Relaxed crystal structures

LaScN2 (P4/nmm), no spin, relaxed in r2SCAN:
{"group": "P4/nmm", "origin": 2, "cell": {"a": 4.026, "c": 7.721}, "sites": [["La", "2c", 0.25, 0.25, 0.8378], ["Sc", "2c", 0.25, 0.25, 0.4154], ["N", "2c", 0.25, 0.25, 0.1348], ["N", "2b", 0.75, 0.25, 0.5]]}

SmTiN2 (Pmmn), relaxed in r2SCAN:
{"group": "Pmmn", "origin": 2, "cell": {"a": 3.384, "b": 4.037, "c": 7.627}, "sites": [["Sm", "2a", 0.25, 0.25, 0.1571], ["Ti", "2a", 0.25, 0.25, 0.5829], ["N", "2a", 0.25, 0.25, 0.8455], ["N", "2b", 0.25, 0.75, 0.5701]]}

CeTiN2 (Pmmn), relaxed in r2SCAN:
{"group": "Pmmn", "origin": 2, "cell": {"a": 3.339, "b": 4.039, "c": 7.746}, "sites": [["Ce", "2a", 0.25, 0.25, 0.158], ["Ti", "2a", 0.25, 0.25, 0.5813], ["N", "2a", 0.25, 0.25, 0.8491], ["N", "2b", 0.25, 0.75, 0.5779]]}

PrTiN2 (Pmmn), relaxed in r2SCAN:
{"group": "Pmmn", "origin": 2, "cell": {"a": 3.478, "b": 4.073, "c": 7.73}, "sites": [["Pr", "2a", 0.25, 0.25, 0.1588], ["Ti", "2a", 0.25, 0.25, 0.5827], ["N", "2a", 0.25, 0.25, 0.8381], ["N", "2b", 0.25, 0.75, 0.5601]]}

LaTiN2 (Pnma), relaxed in PBEsol:
{"group": "Pnma", "cell": {"a": 5.769, "b": 3.411, "c": 10.789}, "sites": [["La", "4c", 0.0797, 0.25, 0.1392], ["Ti", "4c", 0.4243, 0.25, 0.8926], ["N", "4c", 0.1632, 0.25, 0.7498], ["N", "4c", 0.6937, 0.25, 0.0232]]}

LaTiN2 (Pnma), relaxed in r2SCAN:
{"group": "Pnma", "cell": {"a": 5.815, "b": 3.448, "c": 10.895}, "sites": [["La", "4c", 0.0796, 0.25, 0.1405], ["Ti", "4c", 0.4251, 0.25, 0.8931], ["N", "4c", 0.1607, 0.25, 0.7492], ["N", "4c", 0.6913, 0.25, 0.0241]]}

PrTiN2 (Pnma), relaxed in r2SCAN:
{"group": "Pnma", "cell": {"a": 5.745, "b": 3.416, "c": 10.863}, "sites": [["Pr", "4c", 0.0845, 0.25, 0.1406], ["Ti", "4c", 0.4195, 0.25, 0.892], ["N", "4c", 0.1623, 0.25, 0.7519], ["N", "4c", 0.699, 0.25, 0.0204]]}

CeTiN2 (Pnma), relaxed in r2SCAN:
{"group": "Pnma", "cell": {"a": 5.661, "b": 3.311, "c": 10.813}, "sites": [["Ce", "4c", 0.0799, 0.25, 0.1398], ["Ti", "4c", 0.4192, 0.25, 0.8949], ["N", "4c", 0.1645, 0.25, 0.7538], ["N", "4c", 0.7189, 0.25, 0.0132]]}

CeTiN2 (C2/m), relaxed in r2SCAN:
{"group": "C2/m", "cell": {"a": 11.459, "b": 3.311, "c": 5.659, "beta": 109.15}, "sites": [["Ce", "4i", 0.3895, 0, 0.1738], ["Ti", "4i", 0.1452, 0, 0.3513], ["N", "4i", 0.265, 0, 0.7283], ["N", "2a", 0, 0, 0], ["N", "2c", 0, 0, 0.5]]}

CeTiN2 (R-3m), relaxed in r2SCAN:
{"group": "R-3m", "cell": {"a": 3.161, "c": 16.818}, "sites": [["Ce", "3a", 0, 0, 0], ["Ti", "3b", 0, 0, 0.5], ["N", "6c", 0, 0, 0.2336]]}
